Relaxed point defects in Lu2I2Cl (C2/m)

Each is one defect in a periodic cell, named by the atoms that it adds and removes. Nearby atoms may have rearranged, and its site needn't be the most stable one. Unless it was free, the lattice is the bulk crystal's, which may come from another functional.

Cl in place of one Lu atom (Cl11I20Lu19, charge +4), loosely relaxed in r2SCAN+rVV10:
50
Lattice="-6.9133 0 9.9017 -8.6617 9.6555 0.1987 -8.6617 -9.6555 0.1987" pbc="T T T"
I -2.683 -0.018 0.271
I -11.271 -1.865 0.453
I -11.286 1.816 0.463
Lu -3.769 -2.329 1.92
Lu -3.778 2.296 1.929
Lu -12.494 -3.733 2.539
Lu -12.507 3.7 2.533
Lu -12.53 -0.017 2.588
Cl -9.88 -3.771 3.025
Cl -9.889 3.747 3.025
Cl -9.873 -0.015 3.132
Cl -10.199 -7.771 3.221
Cl -10.158 7.72 3.16
I -6.315 -1.86 3.603
I -6.334 1.839 3.607
I -15.38 -3.832 3.73
I -15.35 -0.012 3.703
I -15.383 3.812 3.748
Lu -10.41 -5.712 4.777
Lu -10.597 1.898 4.848
Lu -10.41 5.708 4.761
Lu -10.593 -1.913 4.852
Lu -13.654 -5.587 5.374
Lu -13.698 -1.895 5.406
Lu -13.695 1.873 5.41
Lu -13.639 5.57 5.371
Lu -5.885 -0.004 5.934
Cl -20.62 0.007 6.284
I -8.806 -3.757 6.394
I -8.805 3.772 6.383
I -8.807 0.011 6.579
I -17.606 -1.99 6.703
I -17.592 2.037 6.746
Cl -14.259 -3.805 7.204
Cl -14.327 -0.009 7.204
Cl -14.247 3.802 7.209
Cl -14.261 -7.376 7.282
Cl -14.248 7.366 7.28
Lu -11.628 -3.774 7.691
Lu -11.617 3.771 7.692
Lu -11.75 -0.012 7.761
Lu -20.199 -2.101 8.094
Lu -20.207 2.105 8.105
I -12.946 -1.961 9.84
I -12.945 1.957 9.833
I -12.836 -5.717 9.894
I -21.623 -0.003 9.853
I -12.804 5.723 9.887
I -18.016 -5.665 10.136
I -18.031 5.602 10.13

Cl in place of one Lu atom (Cl11I20Lu19, charge -2), loosely relaxed in r2SCAN+rVV10:
50
Lattice="-6.9133 0 9.9017 -8.6617 9.6555 0.1987 -8.6617 -9.6555 0.1987" pbc="T T T"
I -2.561 -0.027 0.16
I -11.332 -5.741 0.335
I -11.333 5.733 0.335
I -11.357 -1.927 0.44
I -11.342 1.892 0.44
Lu -3.777 -1.907 2.353
Lu -3.765 1.886 2.351
Lu -12.627 -0.018 2.55
Lu -12.575 3.859 2.539
Lu -12.573 -3.877 2.556
Cl -9.902 -7.584 3.046
Cl -9.914 7.594 3.049
Cl -9.969 -3.84 3.055
Cl -10.001 -0.012 3.052
Cl -9.971 3.829 3.054
I -6.703 -1.954 3.579
I -6.711 1.913 3.572
I -15.362 -3.894 3.802
I -15.404 -0.018 3.806
I -15.353 3.879 3.799
Lu -10.516 -5.814 4.84
Lu -10.664 -1.919 4.831
Lu -10.652 1.908 4.828
Lu -10.525 5.812 4.824
Lu -4.817 -0.009 4.94
Lu -13.597 -5.839 5.346
Lu -13.723 -1.939 5.434
Lu -13.713 1.918 5.427
Lu -13.588 5.814 5.351
I -8.9 -3.719 6.432
I -8.926 -0.011 6.428
I -8.897 3.749 6.421
Cl -19.997 -0.003 6.721
I -17.433 -2.142 6.77
I -17.428 2.128 6.761
Cl -14.185 -7.767 7.138
Cl -14.188 7.753 7.14
Cl -14.262 -3.925 7.18
Cl -14.302 -0.005 7.219
Cl -14.25 3.905 7.176
Lu -11.692 -3.802 7.704
Lu -11.688 -0.008 7.723
Lu -11.676 3.785 7.7
Lu -20.298 -2.24 7.984
Lu -20.278 2.227 7.999
I -12.987 -5.751 9.905
I -12.878 -1.915 9.863
I -12.88 1.911 9.855
I -12.974 5.731 9.907
I -21.564 0.011 10.047

Cl in place of one Lu atom (Cl11I20Lu19, charge +3, atomic moments summing to 0.4 μB), loosely relaxed in r2SCAN+rVV10:
50
Lattice="-6.9133 0 9.9017 -8.6617 9.6555 0.1987 -8.6617 -9.6555 0.1987" pbc="T T T"
I -2.582 -0.008 0.183
I -11.244 -5.755 0.359
I -11.24 5.745 0.368
I -11.246 -1.905 0.464
I -11.248 1.883 0.469
Lu -3.869 -2.017 2.111
Lu -3.856 2.019 2.11
Lu -12.514 -3.78 2.527
Lu -12.515 3.77 2.521
Lu -12.516 -0.01 2.563
Cl -9.905 -3.846 3.049
Cl -9.878 -0.005 3.074
Cl -9.908 3.844 3.052
Cl -10.141 -7.744 3.215
Cl -10.148 7.751 3.213
I -6.657 -2.037 3.498
I -6.65 2.023 3.49
I -15.355 -3.788 3.749
I -15.331 -0.01 3.737
I -15.354 3.774 3.74
Lu -10.458 -5.751 4.824
Lu -10.527 -1.909 4.832
Lu -10.53 1.911 4.829
Lu -10.463 5.763 4.821
Lu -5.629 -0.002 5.337
Lu -13.699 -5.623 5.404
Lu -13.622 -1.88 5.387
Lu -13.627 1.879 5.386
Lu -13.702 5.62 5.397
Cl -20.428 0.009 6.325
I -8.676 0.012 6.447
I -8.821 3.804 6.443
I -8.821 -3.782 6.459
I -17.555 -2.004 6.75
I -17.547 2.037 6.756
Cl -14.203 -7.583 7.153
Cl -14.241 -3.782 7.195
Cl -14.248 0.001 7.179
Cl -14.241 3.791 7.198
Cl -14.197 7.585 7.156
Lu -11.618 -3.764 7.718
Lu -11.641 0.003 7.703
Lu -11.619 3.779 7.707
Lu -20.192 -2.073 8.107
Lu -20.188 2.084 8.111
I -12.883 -5.732 9.847
I -12.904 -1.894 9.815
I -12.89 1.92 9.805
I -12.876 5.753 9.849
I -21.53 0.009 9.944

Cl in place of one Lu atom (Cl11I20Lu19, charge +1, atomic moments summing to 1.3 μB), loosely relaxed in r2SCAN+rVV10:
50
Lattice="-6.9133 0 9.9017 -8.6617 9.6555 0.1987 -8.6617 -9.6555 0.1987" pbc="T T T"
I -2.625 -0.011 0.243
I -11.278 -5.745 0.342
I -11.295 5.715 0.345
I -11.281 -1.904 0.477
I -11.289 1.884 0.48
Lu -3.839 -2.048 2.229
Lu -3.831 2.042 2.23
Lu -12.551 -3.824 2.533
Lu -12.557 3.812 2.529
Lu -12.579 -0.006 2.583
Cl -9.945 -3.838 3.06
Cl -9.949 -0.003 3.084
Cl -9.951 3.838 3.062
Cl -10.031 7.665 3.131
Cl -10.031 -7.668 3.15
I -6.721 -1.975 3.502
I -6.716 1.97 3.503
I -15.364 -3.846 3.773
I -15.384 -0.005 3.759
I -15.363 3.837 3.766
Lu -10.462 -5.767 4.84
Lu -10.608 -1.905 4.848
Lu -10.609 1.911 4.846
Lu -10.476 5.783 4.827
Lu -5.109 -0.003 4.989
Lu -13.644 -5.758 5.353
Lu -13.69 -1.909 5.413
Lu -13.694 1.91 5.414
Lu -13.649 5.76 5.352
I -8.847 -3.731 6.447
I -8.851 3.773 6.437
Cl -20.103 0.012 6.468
I -8.858 0.016 6.476
I -17.467 -2.093 6.771
I -17.462 2.122 6.788
Cl -14.149 -7.757 7.08
Cl -14.143 7.76 7.088
Cl -14.248 -3.885 7.172
Cl -14.289 0.002 7.203
Cl -14.243 3.895 7.176
Lu -11.659 -3.789 7.702
Lu -11.677 -0.003 7.704
Lu -11.654 3.804 7.696
Lu -20.199 -2.113 8.072
Lu -20.199 2.122 8.086
I -12.891 -1.916 9.829
I -12.88 1.931 9.817
I -12.948 -5.765 9.86
I -12.927 5.785 9.854
I -21.516 0.005 9.982

Cl in place of one Lu atom (Cl11I20Lu19, charge -1, atomic moments summing to 0.4 μB), loosely relaxed in r2SCAN+rVV10:
50
Lattice="-6.9133 0 9.9017 -8.6617 9.6555 0.1987 -8.6617 -9.6555 0.1987" pbc="T T T"
I -2.55 -0.025 0.155
I -11.334 -5.753 0.337
I -11.331 5.695 0.335
I -11.351 -1.926 0.452
I -11.315 1.897 0.488
Lu -3.769 -1.947 2.335
Lu -3.797 1.847 2.273
Lu -12.568 -3.869 2.531
Lu -12.623 -0.007 2.572
Lu -12.57 3.866 2.576
Cl -9.962 -7.628 3.11
Cl -9.967 -3.847 3.055
Cl -9.999 -0.013 3.075
Cl -9.959 3.841 3.065
Cl -9.909 7.603 3.061
I -6.747 -1.989 3.541
I -6.699 1.936 3.555
I -15.351 -3.902 3.789
I -15.405 -0.007 3.803
I -15.382 3.854 3.793
Lu -10.481 -5.785 4.843
Lu -10.643 -1.924 4.844
Lu -10.645 1.927 4.837
Lu -10.53 5.82 4.826
Lu -4.907 -0.095 4.904
Lu -13.612 5.8 5.343
Lu -13.631 -5.805 5.369
Lu -13.722 -1.931 5.436
Lu -13.715 1.929 5.436
I -8.919 0.019 6.438
I -8.879 3.773 6.435
I -8.892 -3.761 6.461
Cl -20.037 0.051 6.617
I -17.436 -2.121 6.771
I -17.433 2.165 6.803
Cl -14.118 -7.774 7.097
Cl -14.199 7.742 7.131
Cl -14.257 -3.921 7.188
Cl -14.302 -0.003 7.216
Cl -14.268 3.914 7.186
Lu -11.681 -3.817 7.719
Lu -11.687 0 7.711
Lu -11.688 3.812 7.679
Lu -20.286 -2.198 7.968
Lu -20.22 2.176 8.114
I -12.868 -1.924 9.843
I -12.874 1.922 9.834
I -12.982 -5.753 9.91
I -12.959 5.75 9.891
I -21.552 0.016 10.015

Cl in place of one I atom (Cl25I47Lu48, charge +1, atomic moments summing to 0.4 μB), relaxed in r2SCAN+rVV10:
120
Lattice="6.9133 -11.5866 -9.9017 -6.9133 -11.5866 9.9017 -17.3235 0 0.3974" pbc="T T T"
I 4.243 -11.587 -9.686
Lu 3.036 -13.519 -7.554
Lu 3.039 -9.666 -7.548
Lu -5.648 -11.547 -7.327
Cl -3.025 -11.566 -6.801
Cl -11.676 -13.5 -6.618
Cl -11.675 -9.682 -6.618
I 0.219 -13.526 -6.296
I 0.228 -9.655 -6.302
I -8.414 -15.352 -6.121
I -8.437 -7.81 -6.12
Cl -7.961 -11.576 -5.961
Lu -3.64 -13.477 -5.032
Lu -3.661 -9.635 -5.019
Lu -12.332 -15.442 -4.841
Lu -12.35 -11.591 -4.838
Lu -12.323 -7.738 -4.842
Lu 1.936 -15.451 -4.669
Lu 1.922 -11.592 -4.67
Lu 1.937 -7.731 -4.672
Lu -6.77 -17.384 -4.464
Lu -6.743 -13.443 -4.464
Lu -6.725 -9.665 -4.47
Lu -6.744 -5.813 -4.482
I -2.002 -15.454 -3.386
I -1.969 -11.576 -3.37
I -1.975 -7.712 -3.387
I -10.621 -17.365 -3.208
I -10.607 -13.502 -3.231
I -10.614 -9.676 -3.226
I -10.632 -5.806 -3.196
Cl 1.281 -17.372 -2.887
Cl 1.285 -13.523 -2.894
Cl 1.286 -9.657 -2.896
Cl 1.279 -5.805 -2.893
Cl -7.388 -19.314 -2.704
Cl -7.36 -15.419 -2.721
Cl -7.382 -11.566 -2.685
Cl -7.384 -7.738 -2.702
Cl -7.39 -3.875 -2.707
Lu -4.794 -3.868 -2.159
Lu -4.789 -19.344 -2.137
Lu -4.77 -15.445 -2.075
Lu -4.765 -11.542 -2.109
Lu -4.786 -7.717 -2.145
Lu -13.437 -17.374 -1.952
Lu -13.433 -13.518 -1.96
Lu -13.435 -9.668 -1.967
Lu -13.443 -5.807 -1.971
I -6.014 -21.247 -0.031
I -6.015 -17.382 -0.037
I -6.009 -13.508 -0.023
I -6.009 -9.65 -0.007
I -6.011 -5.794 -0.025
I -6.013 -1.937 -0.03
I -14.665 -19.295 0.174
I -2.668 -19.307 0.232
I -14.655 -15.443 0.171
I -2.656 -15.441 0.249
I -14.657 -11.589 0.167
I -14.656 -7.734 0.166
I -2.664 -7.734 0.238
I -14.673 -3.883 0.161
I -2.663 -3.866 0.225
I -2.658 -11.587 0.252
I -11.337 -21.25 0.435
I -11.31 -17.389 0.422
I -11.311 -13.524 0.413
I -11.31 -9.655 0.414
I -11.313 -5.79 0.437
I -11.332 -1.91 0.451
Lu -3.87 -17.382 2.381
Lu -3.872 -13.509 2.394
Lu -3.876 -9.653 2.385
Lu -3.879 -5.794 2.358
Lu -12.54 -15.457 2.545
Lu -12.542 -11.599 2.541
Lu -12.55 -7.752 2.528
Lu -12.56 -3.85 2.485
Lu -12.538 -19.307 2.553
Cl -9.936 -19.311 3.096
Cl -9.94 -15.454 3.092
Cl -9.942 -11.591 3.088
Cl -9.95 -7.733 3.095
Cl -9.968 -3.859 3.12
Cl -18.594 -17.379 3.298
Cl -18.598 -13.513 3.317
Cl -18.599 -9.658 3.313
Cl -18.599 -5.794 3.294
I -6.676 -17.376 3.601
I -6.681 -13.515 3.614
I -6.688 -9.658 3.624
I -6.688 -5.8 3.613
I -15.353 -15.477 3.789
I -15.354 -11.591 3.789
I -15.349 -7.699 3.784
Lu -10.591 -17.379 4.871
Lu -10.593 -13.525 4.865
Lu -10.592 -9.675 4.866
Lu -10.581 -5.823 4.866
Lu -19.247 -15.45 5.084
Lu -19.25 -11.583 5.095
Lu -19.248 -7.721 5.081
Lu -4.985 -15.445 5.251
Lu -4.987 -11.584 5.259
Lu -4.982 -7.727 5.252
Lu -13.658 -13.53 5.421
Lu -13.659 -9.666 5.421
I -8.893 -15.447 6.502
I -8.899 -11.592 6.501
I -8.904 -7.731 6.512
I -17.563 -13.519 6.73
I -17.556 -9.647 6.722
Cl -5.645 -13.509 7.036
Cl -5.645 -9.661 7.039
Cl -14.307 -11.591 7.196
Lu -11.709 -11.603 7.743
Lu -20.378 -13.504 7.969
Lu -20.376 -9.66 7.976
I -21.641 -11.589 10.215
